Relaxed point defects in PbTi2O6 (C2/m)

Each is one defect in a periodic cell, named by the atoms that it adds and removes. Nearby atoms may have rearranged, and its site needn't be the most stable one. Unless it was free, the lattice is the bulk crystal's, which may come from another functional.

Pb in place of one O atom (O47Pb9Ti16, charge +3, atomic moments summing to 0.9 μB), loosely relaxed in r2SCAN:
72
Lattice="-9.8263 0 -0.0063 2.9283 -7.3154 -6.038 -2.9283 -7.3154 6.038" pbc="T T T"
Pb 2.873 -7.308 -6.007
O -0.783 -7.357 -5.525
O -2.961 -9.192 -4.223
O -2.941 -5.533 -4.197
O 1.861 -7.354 -4.036
Ti -0.036 -7.385 -3.912
Ti -4.735 -9.255 -3.744
Ti -4.731 -5.421 -3.735
O -5.064 -7.338 -3.528
O -0.284 -9.162 -3.441
O -0.215 -5.544 -3.433
O -1.674 -11.019 -2.574
O -6.539 -5.464 -2.582
O -1.647 -3.674 -2.599
O -6.597 -9.179 -2.497
Ti -6.582 -7.385 -2.547
Ti -2.049 -9.203 -2.356
O -1.486 -7.353 -2.411
Ti -6.874 -3.571 -2.428
Ti -7.013 -11.011 -2.301
Ti -2.017 -5.494 -2.294
O -8.823 -11.092 -1.853
O -3.862 -9.117 -1.9
O -3.82 -5.506 -1.858
O -8.731 -3.736 -1.824
Pb -8.67 -5.9 -1.366
O -6.095 -7.276 -0.707
O -1.067 -5.309 -0.678
O -6.072 -3.685 -0.695
O -1.243 -12.879 -0.611
O -6.139 -10.959 -0.592
O -1.409 -9.486 -0.579
O -1.268 -1.779 -0.618
Pb -5.002 -12.803 -0.101
Pb -4.94 -1.886 -0.107
Pb -0.011 -11.178 0.003
Pb -4.906 -9.148 -0.049
Pb -4.854 -5.492 0.016
Pb -0.104 -3.437 0.074
Pb -0.323 -7.805 0.165
O -3.727 -11.052 0.588
O -8.662 -9.388 0.594
O -3.702 -7.365 0.602
O -8.513 -5.043 0.626
O -3.697 -3.629 0.605
O -8.607 -12.885 0.665
O -8.663 -1.766 0.675
O -5.936 -9.096 1.804
O -5.964 -5.546 1.837
O -1.034 -10.975 1.869
O -1.054 -3.678 1.932
O -1.143 -7.304 2.002
Ti -2.887 -10.98 2.226
Ti -7.742 -9.087 2.245
O -8.302 -7.293 2.247
Ti -7.776 -5.479 2.289
Ti -2.879 -3.694 2.335
Ti -2.961 -7.329 2.381
O -3.347 -5.505 2.447
O -8.105 -10.959 2.522
O -3.267 -9.182 2.509
O -8.154 -3.649 2.659
O -9.439 -9.097 3.49
O -4.583 -7.346 3.535
O -9.444 -5.507 3.573
Ti -5.007 -9.182 3.653
Ti -9.962 -7.289 3.725
Ti -5.025 -5.519 3.68
O -6.817 -9.102 4.091
O -6.826 -5.558 4.141
O -11.753 -7.309 4.229
O -9.032 -7.356 5.406

Pb in place of one O atom (O47Pb9Ti16, charge +5, atomic moments summing to 0.9 μB), loosely relaxed in r2SCAN:
72
Lattice="-9.8263 0 -0.0063 2.9283 -7.3154 -6.038 -2.9283 -7.3154 6.038" pbc="T T T"
O -0.845 -7.315 -5.413
O 1.801 -7.314 -4.315
O -3.001 -9.05 -4.158
O -3 -5.589 -4.16
Ti -0.032 -7.315 -3.765
Ti -4.79 -9.104 -3.674
Ti -4.788 -5.53 -3.676
O -5.312 -7.316 -3.625
O -0.297 -9.119 -3.413
O -0.295 -5.513 -3.406
Ti -7.112 -7.317 -2.732
O -1.643 -11.009 -2.626
O -1.648 -3.623 -2.631
Ti -2.044 -9.207 -2.362
Ti -2.044 -5.424 -2.364
Ti -6.945 -10.901 -2.266
O -6.491 -9.028 -2.263
O -1.54 -7.316 -2.305
O -6.494 -5.609 -2.261
Ti -6.946 -3.733 -2.263
O -3.849 -9.161 -1.859
O -3.849 -5.468 -1.861
O -8.768 -11.014 -1.846
O -8.686 -7.318 -1.771
O -8.769 -3.614 -1.845
O -1.13 -12.841 -0.737
O -1.128 -1.789 -0.736
O -5.994 -11.031 -0.612
O -1.283 -9.3 -0.584
O -1.282 -5.328 -0.586
O -5.994 -3.605 -0.609
Pb -0.36 -7.314 -0.2
Pb -4.968 -12.879 -0.062
Pb -4.967 -1.752 -0.06
Pb -9.8 -11.008 0.035
Pb -9.797 -3.622 0.036
Pb -4.52 -9.458 0.123
Pb -4.519 -5.177 0.123
Pb -7.036 -7.317 0.319
O -3.927 -7.315 0.492
O -8.639 -12.821 0.646
O -3.555 -11.279 0.605
O -8.633 -9.035 0.618
O -8.641 -5.606 0.62
O -3.552 -3.353 0.602
O -8.641 -1.806 0.648
O -6.048 -9.027 1.64
O -6.052 -5.617 1.638
O -1.082 -7.318 1.771
O -0.97 -11.09 1.927
O -0.971 -3.546 1.925
O -3.342 -9.181 2.189
Ti -2.908 -7.318 2.234
O -3.346 -5.45 2.186
Ti -2.772 -11.042 2.382
Ti -7.837 -9.24 2.448
Ti -7.845 -5.396 2.447
Ti -2.773 -3.591 2.383
O -8.232 -11.038 2.504
O -8.14 -7.318 2.477
O -8.232 -3.596 2.497
O -4.528 -7.316 3.392
O -9.493 -9.173 3.518
O -9.492 -5.463 3.518
Ti -9.921 -7.319 3.569
Ti -4.956 -9.123 3.686
Ti -4.958 -5.51 3.683
O -11.743 -7.309 4.005
O -6.774 -9.14 4.103
O -6.775 -5.492 4.101
O -9.062 -7.317 5.319
Pb -12.652 -7.315 5.927

One interstitial Al atom (AlO48Pb8Ti16, charge +3), loosely relaxed in r2SCAN:
73
Lattice="-9.8263 0 -0.0063 2.9283 -7.3154 -6.038 -2.9283 -7.3154 6.038" pbc="T T T"
O -0.822 -7.3 -5.423
Al 1.984 -9.152 -4.469
O 1.898 -7.317 -4.367
O -3.08 -9.146 -4.212
O -3.028 -5.436 -4.179
Ti -4.886 -9.141 -3.798
O 0.214 -9.149 -3.781
Ti -0.006 -7.242 -3.74
Ti -4.87 -5.503 -3.738
O -5.257 -7.327 -3.471
O -0.348 -5.443 -3.535
O -6.882 -9.142 -2.817
O -1.644 -10.887 -2.663
O -1.644 -7.408 -2.677
O -6.579 -5.487 -2.562
Ti -2.104 -5.525 -2.377
Ti -6.953 -11.01 -2.258
Ti -2.226 -9.146 -2.267
Ti -6.95 -7.276 -2.258
Ti -6.924 -3.651 -2.34
O -1.576 -3.691 -2.307
O -8.787 -11.037 -1.905
O -8.786 -7.254 -1.918
O -3.882 -5.518 -1.863
O -8.754 -3.606 -1.889
O -3.984 -9.141 -1.827
O -1.219 -9.138 -0.68
O -1.243 -5.709 -0.661
O -1.235 -12.569 -0.648
O -6.142 -10.892 -0.622
O -6.142 -7.383 -0.621
O -6.118 -3.704 -0.618
O -1.343 -1.898 -0.345
Pb -0.047 -14.343 -0.203
Pb -0.069 -3.938 -0.205
Pb -4.912 -12.79 0.001
Pb -9.793 -10.885 -0.005
Pb -9.792 -7.396 -0.014
Pb -4.908 -5.495 0.008
Pb -4.949 -1.84 -0.014
Pb -4.913 -9.142 0.122
O -8.619 -12.74 0.592
O -8.602 -9.14 0.617
O -8.631 -5.543 0.594
O -3.748 -3.688 0.631
O -3.754 -10.951 0.653
O -3.756 -7.331 0.658
O -8.976 -1.814 0.754
O -1.022 -3.673 1.708
O -1.04 -10.883 1.861
O -1.039 -7.394 1.858
O -5.954 -5.553 1.872
O -5.916 -9.134 1.986
Ti -2.836 -10.938 2.326
Ti -2.825 -7.355 2.333
Ti -7.796 -5.465 2.299
Ti -2.927 -3.738 2.316
Ti -7.746 -9.144 2.372
O -8.188 -10.973 2.499
O -8.188 -7.312 2.501
O -3.289 -5.54 2.522
O -3.36 -9.141 2.582
O -8.182 -3.639 2.56
O -9.492 -5.483 3.493
O -9.395 -9.145 3.6
Ti -9.838 -7.322 3.699
Ti -5.026 -5.454 3.678
O -4.488 -7.296 3.81
Ti -4.971 -9.152 3.86
O -11.672 -7.364 4.148
O -6.8 -9.146 4.219
O -6.811 -5.448 4.179
O -9.044 -7.281 5.423
